Relaxed crystal structures

La4O5Te (I-4m2), relaxed in r2SCAN:
{"group": "I-4m2", "cell": {"a": 4.074, "c": 24.663}, "sites": [["La", "4f", 0, 0.5, 0.0642], ["La", "4f", 0, 0.5, 0.8351], ["Te", "2c", 0, 0.5, 0.25], ["O", "2a", 0, 0, 0], ["O", "4e", 0, 0, 0.12], ["O", "4e", 0, 0, 0.3907]]}

La4O5Te (P-3m1), relaxed in r2SCAN:
{"group": "P-3m1", "cell": {"a": 4.047, "c": 13.614}, "sites": [["Te", "1a", 0, 0, 0], ["La", "2d", "1/3", "2/3", 0.1709], ["La", "2d", "1/3", "2/3", 0.606], ["O", "2d", "1/3", "2/3", 0.3487], ["O", "2d", "1/3", "2/3", 0.7829], ["O", "1b", 0, 0, 0.5]]}

Na4ReO5 (P-1), relaxed in r2SCAN:
{"group": "P-1", "cell": {"a": 5.692, "b": 8.263, "c": 5.639, "alpha": 101.93, "beta": 102.31, "gamma": 110.06}, "sites": [["Re", "2i", 0.1784, 0.1852, 0.0929], ["Na", "2i", 0.7916, 0.3, 0.4039], ["Na", "2i", 0.3988, 0.4009, 0.699], ["Na", "2i", 0.5718, 0.099, 0.7967], ["Na", "1c", 0, 0.5, 0], ["Na", "1b", 0, 0, 0.5], ["O", "2i", 0.8198, 0.0449, 0.1383], ["O", "2i", 0.5097, 0.3167, 0.0579], ["O", "2i", 0.1834, 0.4025, 0.3047], ["O", "2i", 0.3486, 0.1438, 0.3799], ["O", "2i", 0.0037, 0.2256, 0.8073]]}

Na4WO5 (P-1), relaxed in r2SCAN:
{"group": "P-1", "cell": {"a": 9.899, "b": 9.878, "c": 5.615, "alpha": 83.88, "beta": 96.3, "gamma": 66.77}, "sites": [["W", "2i", 0.2355, 0.1999, 0.9806], ["W", "2i", 0.2517, 0.7173, 0.7189], ["Na", "1a", 0, 0, 0], ["Na", "1h", 0.5, 0.5, 0.5], ["Na", "2i", 0.4101, 0.397, 0.0089], ["Na", "2i", 0.3057, 0.3052, 0.4853], ["Na", "2i", 0.0987, 0.1016, 0.5021], ["Na", "2i", 0.4345, 0.952, 0.7174], ["Na", "2i", 0.0369, 0.5542, 0.7416], ["Na", "2i", 0.657, 0.1446, 0.7621], ["Na", "2i", 0.8576, 0.3494, 0.7793], ["O", "2i", 0.2136, 1.0289, 0.9026], ["O", "2i", 0.9289, 0.2297, 0.1615], ["O", "2i", 0.4083, 0.178, 0.8771], ["O", "2i", 0.8177, 0.616, 0.8986], ["O", "2i", 0.4314, 0.7282, 0.6384], ["O", "2i", 0.2725, 0.5421, 0.6192], ["O", "2i", 0.0959, 0.3097, 0.6961], ["O", "2i", 0.691, 0.8989, 0.6922], ["O", "2i", 0.149, 0.8564, 0.4394], ["O", "2i", 0.3508, 0.6513, 0.0466]]}

Sr4PbO5 (C2/m), relaxed in r2SCAN:
{"group": "C2/m", "cell": {"a": 12.131, "b": 3.656, "c": 8.956, "beta": 119.63}, "sites": [["Pb", "2a", 0, 0, 0], ["Sr", "4i", 0.2027, 0, 0.7999], ["Sr", "4i", 0.4023, 0, 0.6029], ["O", "2c", 0, 0, 0.5], ["O", "4i", 0.2023, 0, 0.3053], ["O", "4i", 0.3951, 0, 0.1043]]}

Sr4PbO5 (I4), relaxed in r2SCAN:
{"group": "I4", "cell": {"a": 8.15, "c": 5.22}, "sites": [["Sr", "8c", 0.1028, 0.3001, 0], ["Pb", "2a", 0, 0, 0.4959], ["O", "2a", 0, 0, 0.0721], ["O", "8c", 0.1038, 0.3087, 0.4949]]}

Na4MoO5 (P21/c), relaxed in r2SCAN:
{"group": "P2_1/n", "cell": {"a": 7.301, "b": 9.145, "c": 7.071, "beta": 90.39}, "sites": [["Mo", "4e", 0.1664, 0.1205, 0.9445], ["Na", "4e", 0.5498, 0.1301, 0.1542], ["Na", "4e", 0.9487, 0.1253, 0.3586], ["Na", "4e", 0.3409, 0.1316, 0.5353], ["Na", "4e", 0.7452, 0.1282, 0.7511], ["O", "4e", 0.8714, 0.0925, 0.043], ["O", "4e", 0.4028, 0.1181, 0.863], ["O", "4e", 0.1325, 0.3234, 0.9576], ["O", "4e", 0.2298, 0.12, 0.2064], ["O", "4e", 0.0659, 0.1207, 0.6945]]}
